Relaxed structures from a DFT study of Sn on Al's site in ScAl7N8 (Cm)

They can include metastable forms and reference structures, such as a clean host or a free molecule. Learned potentials proposed many of the starting structures, and made any amorphous part.

A periodic cell (Al27N32Sc4Sn, charge -3), relaxed in DD-RSH-CAM:
64
Lattice="-5.0116 6.3218 5.4805 5.0116 6.3218 -5.4805 -5.0257 6.3218 -5.484" pbc="T T T"
Al 0.024 11.046 -8.121
N -0.677 9.494 -7.402
Al -2.534 9.482 -7.32
Al -2.478 12.638 -7.261
N -0.569 12.632 -7.259
Al -2.536 15.799 -7.317
N 2.548 6.296 -5.458
Al -4.969 9.426 -5.462
N -3.063 9.472 -5.495
N -3.011 15.831 -5.454
Sc -0.019 9.234 -5.445
N 2.083 9.433 -5.441
N -2.981 12.64 -5.441
Al -4.929 15.877 -5.434
Sc -5.074 12.63 -5.225
Al -2.417 11.032 -4.578
N -0.547 11.116 -4.581
Al -2.439 14.227 -4.553
N -5.583 14.462 -4.555
Al -2.573 7.899 -4.461
Al 2.649 7.906 -4.505
N -5.596 10.82 -4.527
N -5.494 7.969 -4.44
N -5.481 17.307 -4.406
N -0.845 8.098 -4.105
N -3.023 11.016 -2.784
Al 0.005 11.04 -2.808
Al -5.03 14.288 -2.767
N 1.934 4.767 -2.708
Al -5.013 7.895 -2.662
N 1.924 7.867 -2.703
Al -5.002 11.006 -2.707
N -3.068 14.228 -2.74
N -3.098 4.735 -2.627
Al 0.011 4.778 -2.608
N -3.149 7.888 -2.598
Al -0.002 7.905 -2.571
N -5.852 12.654 -2.646
N -0.553 12.646 -2.057
Al -7.556 12.65 -1.967
N -5.705 9.433 -1.936
Al -2.416 12.61 -1.896
Al -2.444 3.136 -1.782
N -0.541 3.117 -1.789
Al -2.481 6.322 -1.758
Al -2.416 9.483 -1.802
N -0.592 6.324 -1.732
N -0.509 9.562 -1.721
Sn -4.852 12.544 -0.318
N -7.981 12.655 -0.054
Al -4.971 6.326 0.048
N -2.928 9.507 0.032
Sc -5.011 9.68 -0.02
Sc -0.122 12.63 -0.037
N -3.007 6.317 0.08
N -5.582 7.868 0.919
Al -2.434 4.68 0.977
Al -2.426 7.946 0.968
Al -2.339 11.019 0.983
Al -7.529 11.119 1.001
N -5.718 11.123 1.225
N -3.139 4.686 2.738
Al -5.004 7.921 2.677
N -3.141 7.959 2.726

A periodic cell (Al27N32Sc4Sn, charge -4, net moment 1 μB), relaxed in DD-RSH-CAM:
64
Lattice="-5.0116 6.3218 5.4805 5.0116 6.3218 -5.4805 -5.0257 6.3218 -5.484" pbc="T T T"
Al 0.032 11.061 -8.14
N -0.67 9.522 -7.429
Al -2.517 9.47 -7.312
N -0.561 12.633 -7.256
Al -2.473 12.64 -7.242
Sc -0.034 9.21 -5.474
Al -4.94 9.39 -5.47
N -3.028 9.457 -5.478
N -3 15.839 -5.457
Al -4.919 15.908 -5.454
N -3.071 6.331 -5.441
N 2.547 6.311 -5.413
N 2.058 9.426 -5.436
N -2.975 12.641 -5.422
Sc -5.086 12.636 -5.153
N -5.598 10.769 -4.573
Al -2.414 11.036 -4.564
N -0.542 11.101 -4.584
Al -2.425 14.236 -4.552
N -5.587 14.515 -4.59
Al -2.542 7.867 -4.451
Al 2.646 7.908 -4.483
N -5.501 7.97 -4.432
N -5.498 17.311 -4.412
N -0.784 8.014 -4.118
N -5.822 12.651 -2.926
Al -5.013 10.982 -2.758
N -3.035 11.002 -2.78
Al 0.01 11.059 -2.806
Al -5.019 14.306 -2.793
N -3.057 14.261 -2.76
N 1.938 4.763 -2.675
Al -4.99 7.882 -2.672
N 1.933 7.874 -2.674
N -3.092 4.739 -2.609
Al 0.019 4.774 -2.574
N -3.12 7.891 -2.591
Al 0.012 7.895 -2.55
N -0.61 12.645 -2.072
N -5.687 9.409 -1.959
Al -7.438 12.639 -1.92
Al -2.5 12.626 -1.851
Al -2.436 3.137 -1.776
N -0.529 3.094 -1.779
Al -7.526 9.491 -1.83
Al -2.424 9.493 -1.783
Al -2.464 6.321 -1.745
N -0.584 6.324 -1.7
N -0.514 9.572 -1.739
Sn -5.063 12.581 -0.455
Sc -0.162 12.635 -0.05
Al -4.964 6.323 0.048
N -2.957 9.524 0.044
Sc -5.042 9.724 -0.024
N -3.008 6.318 0.085
N -5.565 7.873 0.907
Al -2.425 4.681 0.982
Al -2.417 7.951 0.981
Al -2.361 11.04 1
Al -7.522 11.129 1.014
N -5.717 11.101 1.278
Al -4.997 7.903 2.678
N -3.123 7.937 2.75
N -3.125 4.702 2.751

A periodic cell (Al27N32Sc4Sn, charge -5), relaxed in DD-RSH-CAM:
64
Lattice="-5.0116 6.3218 5.4805 5.0116 6.3218 -5.4805 -5.0257 6.3218 -5.484" pbc="T T T"
Al -0.031 11.037 -8.12
N -0.672 9.453 -7.387
Al -2.531 9.464 -7.313
Al -2.478 12.64 -7.261
N -0.59 12.641 -7.261
Sc 0.039 9.226 -5.462
Al -4.984 9.421 -5.47
N -3.104 9.483 -5.516
N 2.147 9.475 -5.475
N -3.102 15.801 -5.51
Al -4.984 15.864 -5.464
Sn 0.456 6.315 -5.446
N -2.977 12.641 -5.442
Sc -5.07 12.641 -5.277
Al -2.403 11.006 -4.594
N -0.528 11.116 -4.618
Al -2.407 14.273 -4.594
Al -2.646 7.916 -4.478
Al 2.624 7.901 -4.544
N -5.565 10.836 -4.548
N -5.562 14.446 -4.545
N -5.488 7.982 -4.416
N -5.493 17.304 -4.415
N -0.996 8.332 -4.07
N -3.025 11.02 -2.791
Al 0.024 11.027 -2.841
N -3.027 14.26 -2.788
N 1.978 4.747 -2.689
Al 0.035 4.783 -2.707
Al 0.039 7.857 -2.71
N 1.982 7.892 -2.687
Al -4.988 11.049 -2.741
N -5.87 12.64 -2.694
Al -4.99 14.232 -2.74
N -3.187 4.757 -2.59
Al -5.042 7.924 -2.64
N -3.191 7.875 -2.59
N -0.509 12.641 -2.134
Al -7.523 12.642 -1.954
Al -2.386 12.64 -1.959
N -5.683 9.508 -1.907
Al -2.379 9.452 -1.856
N -0.499 3.091 -1.765
Al -2.389 3.179 -1.845
Al -2.499 6.318 -1.783
N -0.598 6.321 -1.806
Al -7.543 9.498 -1.829
N -0.49 9.552 -1.758
N -2.258 12.649 -0.106
Sc -0.146 12.641 -0.069
Al -4.948 6.322 0.024
N -2.858 9.482 -0.001
Sc -4.965 9.736 0.014
N -7.99 12.643 -0.046
N -2.981 6.319 0.067
N -5.543 7.851 0.864
Al -2.396 11.064 0.929
Al -2.397 4.701 0.969
Al -2.395 7.938 0.967
Al -7.656 11.047 1.003
N -5.992 10.67 1.387
Al -4.989 7.933 2.639
N -3.125 4.684 2.716
N -3.125 7.956 2.715

A periodic cell (Al27N32Sc4Sn, net moment 1 μB), relaxed in HSE06:
64
Lattice="-5.0116 6.3218 5.4805 5.0116 6.3218 -5.4805 -5.0257 6.3218 -5.484" pbc="T T T"
Al 0.006 11.053 -8.179
N -0.648 9.483 -7.405
Al -2.529 9.482 -7.326
Al -2.46 12.65 -7.305
N -0.549 12.654 -7.297
Al -2.531 15.81 -7.32
Sc 4.934 6.337 -5.487
N 2.311 6.358 -5.454
N -3.024 9.481 -5.466
Sc -0.014 9.471 -5.482
N 2.049 9.474 -5.464
Sc -5.03 12.649 -5.456
N -2.967 12.643 -5.482
Al -4.999 15.808 -5.486
N -3.074 15.788 -5.48
Al -4.966 9.48 -5.438
Al -2.466 14.217 -4.555
N -0.621 7.816 -4.465
Al -2.52 7.871 -4.532
N -5.539 8.018 -4.455
Al 2.626 7.965 -4.499
N -5.606 10.961 -4.516
Al -2.467 11.079 -4.548
N -0.587 11.143 -4.519
N -5.617 14.341 -4.539
N -5.541 17.283 -4.477
Al -5.001 11.038 -2.753
Al 0.031 11.071 -2.762
Al -5.004 14.292 -2.796
N -3.124 4.725 -2.665
N 1.927 4.759 -2.73
Al -4.98 7.93 -2.698
N -3.076 7.917 -2.703
Al 0.026 7.878 -2.708
N 1.934 7.891 -2.724
N -3.078 11.064 -2.736
N -3.084 14.241 -2.733
Al 0.01 4.728 -2.641
N -5.671 12.694 -2.061
N -0.576 12.642 -1.983
N -0.623 6.323 -1.897
N -5.663 9.492 -1.925
Al -7.552 12.654 -1.876
Al -2.443 12.652 -1.885
N -0.532 3.128 -1.769
Al -2.447 3.156 -1.805
Al -2.515 6.32 -1.823
Al -2.446 9.496 -1.825
N -0.534 9.491 -1.843
Al -4.987 6.327 0.026
N -3.033 6.328 0.028
Sc -5.015 9.522 0.005
N -2.936 9.499 0.003
Sn -4.945 12.49 -0.045
N -7.998 12.627 -0.016
Al -2.463 4.727 0.939
Al -2.469 7.928 0.938
N -5.599 7.821 0.962
Al -7.612 11.044 0.983
Al -2.39 11.027 0.963
N -5.777 10.987 1.186
N -3.091 4.737 2.736
Al -4.992 7.903 2.723
N -3.104 7.921 2.735

A periodic cell (Al27N32Sc4Sn, net moment 1 μB), relaxed in DD-RSH-CAM:
64
Lattice="-5.0116 6.3218 5.4805 5.0116 6.3218 -5.4805 -5.0257 6.3218 -5.484" pbc="T T T"
Al 0.005 11.05 -8.181
N -0.65 9.482 -7.406
Al -2.53 9.482 -7.326
Al -2.459 12.649 -7.305
N -0.549 12.653 -7.297
Al -2.532 15.809 -7.321
Sc 4.938 6.337 -5.487
N 2.31 6.357 -5.454
N -3.025 9.481 -5.465
Sc -0.012 9.473 -5.483
N 2.051 9.474 -5.463
Sc -5.029 12.648 -5.458
N -2.965 12.643 -5.481
Al -5 15.808 -5.482
N -3.074 15.788 -5.478
Al -4.969 9.479 -5.436
Al -2.464 14.216 -4.555
N -0.622 7.819 -4.464
Al -2.518 7.872 -4.531
N -5.54 8.017 -4.455
Al 2.627 7.965 -4.499
N -5.606 10.961 -4.515
Al -2.466 11.08 -4.548
N -0.587 11.144 -4.518
N -5.616 14.341 -4.539
N -5.543 17.283 -4.477
Al -5.001 11.037 -2.753
Al 0.03 11.073 -2.762
Al -5.005 14.293 -2.797
N -3.126 4.725 -2.666
N 1.925 4.758 -2.729
Al -4.982 7.932 -2.7
N -3.079 7.917 -2.704
Al 0.026 7.876 -2.709
N 1.933 7.891 -2.725
N -3.077 11.064 -2.736
N -3.086 14.24 -2.734
Al 0.008 4.729 -2.643
N -5.672 12.695 -2.06
N -0.577 12.643 -1.982
N -0.626 6.323 -1.899
N -5.665 9.492 -1.925
Al -7.55 12.654 -1.878
Al -2.443 12.652 -1.886
N -0.534 3.129 -1.77
Al -2.447 3.155 -1.805
Al -2.517 6.32 -1.825
Al -2.443 9.496 -1.824
N -0.534 9.49 -1.843
Al -4.989 6.326 0.028
N -3.032 6.328 0.028
Sc -5.013 9.521 0.003
N -2.936 9.499 0.004
Sn -4.947 12.493 -0.042
N -7.992 12.627 -0.016
Al -2.461 4.726 0.939
Al -2.466 7.93 0.938
N -5.599 7.822 0.962
Al -7.607 11.043 0.984
Al -2.389 11.026 0.964
N -5.775 10.988 1.185
N -3.092 4.737 2.735
Al -4.992 7.901 2.723
N -3.105 7.921 2.734

A periodic cell (Al27N32Sc4Sn, atomic moments summing to 0.7 μB), relaxed in r2SCAN:
64
Lattice="-5.0116 6.3218 5.4805 5.0116 6.3218 -5.4805 -5.0257 6.3218 -5.484" pbc="T T T"
Al 0.012 11.055 -8.181
N -0.65 9.483 -7.416
Al -2.527 9.478 -7.324
Al -2.455 12.65 -7.304
N -0.544 12.653 -7.296
Al -2.529 15.81 -7.32
Sc 4.926 6.337 -5.487
N 2.324 6.36 -5.453
N -3.027 9.482 -5.467
Sc -0.017 9.47 -5.481
N 2.055 9.472 -5.464
Sc -5.034 12.65 -5.452
N -2.963 12.644 -5.484
Al -4.997 15.809 -5.488
N -3.074 15.788 -5.481
Al -4.965 9.483 -5.44
Al -2.472 14.217 -4.553
N -0.628 7.814 -4.454
Al -2.52 7.875 -4.532
N -5.535 8.027 -4.451
Al 2.634 7.965 -4.498
N -5.611 10.954 -4.511
Al -2.469 11.08 -4.55
N -0.591 11.149 -4.519
N -5.624 14.351 -4.539
N -5.543 17.276 -4.472
Al -5.001 11.04 -2.754
Al 0.029 11.07 -2.764
Al -5.003 14.29 -2.801
N -3.12 4.726 -2.661
N 1.932 4.758 -2.727
Al -4.976 7.928 -2.697
N -3.075 7.915 -2.701
Al 0.029 7.882 -2.705
N 1.936 7.89 -2.725
N -3.08 11.063 -2.736
N -3.086 14.24 -2.73
Al 0.017 4.724 -2.639
N -5.678 12.693 -2.081
N -0.579 12.642 -1.992
N -0.619 6.322 -1.906
N -5.664 9.492 -1.932
Al -2.442 12.65 -1.883
Al -7.553 12.654 -1.877
N -0.53 3.126 -1.769
Al -2.444 3.155 -1.805
Al -2.508 6.321 -1.821
Al -2.445 9.496 -1.824
N -0.534 9.493 -1.842
Al -4.989 6.33 0.027
N -3.037 6.324 0.027
Sc -5.018 9.528 0.006
N -2.932 9.502 0.004
Sn -4.956 12.481 -0.047
N -7.993 12.627 -0.016
Al -2.464 4.726 0.942
Al -2.472 7.926 0.936
N -5.605 7.821 0.964
Al -7.613 11.043 0.983
Al -2.39 11.03 0.963
N -5.783 10.985 1.196
N -3.095 4.736 2.739
Al -4.992 7.903 2.723
N -3.106 7.922 2.733
